Relaxed structures: P21/c La2Si2O7(011) on P21/c LaTaO4(100)

1 cell of La2Si2O7(011) on 2 of LaTaO4(100), with [100] along [010]; the film is strained by +2.5% and −1.2% in the plane and −0.3% along its normal. The learned potential PET-MAD placed the film on the substrate, for up to three pairs of terminations. DFT then relaxed up to 6 Å on each side of the interface, with the rest of the substrate held and the rest of the film rigid, and the same atoms of each slab alone.

The strained slab of P21/c La2Si2O7(011) alone (24 La, 84 O and 24 Si atoms), relaxed in r2SCAN+rVV10:
132
Lattice="5.5612 0 0 0 15.5979 0 0 0 34.56" pbc="T T F"
La 4.109 10.399 6.835
O 0.141 12.048 6.894
La 3.888 4.453 6.962
O 1.583 4.089 7.131
O 2.82 12.317 7.226
O 2.348 9.157 7.376
O 4.351 2.455 7.513
La 4.34 14.201 7.946
Si 1.363 12.245 7.972
O 5.414 5.843 8.13
O 2.644 6.067 8.242
O 5.346 9.057 8.219
Si 1.304 5.136 8.332
O 2.957 0.451 8.597
Si 1.339 9.38 8.637
Si 4.2 1.479 8.788
O 0.971 13.593 8.75
O 5.475 0.483 8.954
O 1.405 10.982 9.005
La 4.089 7.351 9.608
O 1.331 4.512 9.867
O 1.856 8.553 9.915
O 3.627 13.792 9.986
O 4.058 2.41 10.128
La 1.478 15.157 10.512
O 4.326 11.542 11.056
Si 1.282 5.384 11.243
O 0.058 6.458 11.22
O 4.609 8.908 11.349
Si 4.098 13.127 11.374
O 2.668 6.225 11.517
Si 4.124 1.925 11.672
O 2.899 0.874 12.021
O 5.451 13.788 11.992
O 5.503 1.161 12.102
Si 4.327 10.304 12.087
La 1.387 8.424 12.222
O 2.868 13.436 12.394
O 3.799 3.161 12.646
O 0.91 4.518 12.552
O 2.955 10.222 12.945
O 0.001 10.416 13.17
La 4.24 5.42 13.346
La 1.5 2.524 13.5
La 4.176 15.172 13.803
La 1.435 12.275 13.958
O 0.112 7.275 14.134
O 2.72 7.469 14.355
O 1.869 14.534 14.652
O 4.768 13.178 14.752
O 2.808 4.26 14.91
La 4.287 9.266 15.085
O 0.172 0.937 15.201
Si 1.345 7.368 15.238
O 2.794 1.21 15.298
O 0.205 3.933 15.274
Si 1.552 0.175 15.63
O 2.973 11.45 15.715
Si 1.575 4.529 15.938
Si 4.347 12.282 16.021
O 1 8.701 16.063
O 0.038 11.256 16.158
O 1.374 6.109 16.252
La 4.23 2.646 16.722
O 1.539 15.332 17.189
O 2.022 3.766 17.282
O 3.689 9.142 17.281
O 4.161 13.168 17.371
La 1.475 10.258 17.837
O 4.332 6.796 18.312
O 0.109 1.654 18.404
Si 1.359 0.623 18.538
O 4.71 4.204 18.491
Si 4.132 8.376 18.625
O 2.734 1.452 18.842
Si 4.151 12.729 18.93
Si 4.36 5.533 19.322
O 5.503 8.97 19.289
O 2.91 11.69 19.26
O 5.533 11.969 19.36
La 1.416 3.634 19.48
O 2.897 8.646 19.651
O 0.94 15.326 19.809
O 3.828 13.969 19.903
O 2.985 5.432 20.202
O 0.031 5.626 20.428
La 4.269 0.63 20.604
La 1.529 13.332 20.758
La 4.205 10.381 21.06
La 1.465 7.485 21.215
O 0.141 2.485 21.391
O 2.75 2.679 21.612
O 1.899 9.744 21.91
O 4.797 8.388 22.01
O 2.837 15.067 22.167
La 4.316 4.476 22.343
Si 1.375 2.577 22.495
O 0.201 11.745 22.459
O 0.235 14.74 22.532
O 2.824 12.018 22.556
Si 1.581 10.98 22.887
O 3.04 6.674 23.026
O 1.096 3.967 23.236
Si 1.595 15.355 23.178
O 0.094 6.443 23.33
Si 4.425 7.51 23.308
O 1.386 1.337 23.508
La 4.221 13.33 24.08
O 1.633 10.507 24.428
O 3.857 4.375 24.636
O 2.03 14.662 24.563
O 4.369 8.374 24.686
La 1.614 5.54 24.976
O 4.313 1.93 25.495
O 0.235 12.424 25.645
Si 1.511 11.422 25.779
O 4.714 14.914 25.797
Si 4.361 3.521 25.898
O 2.758 12.445 25.965
Si 4.395 7.762 26.226
O 0.347 3.836 26.345
O 3.055 6.826 26.32
O 0.289 7.067 26.435
Si 4.331 0.683 26.55
La 1.354 14.312 26.626
O 1.37 10.41 27.023
O 3.326 3.721 27.14
O 2.869 0.64 27.281
O 4.103 8.822 27.406
O 0.003 0.89 27.612
La 1.827 8.44 27.639
La 1.577 2.535 27.776
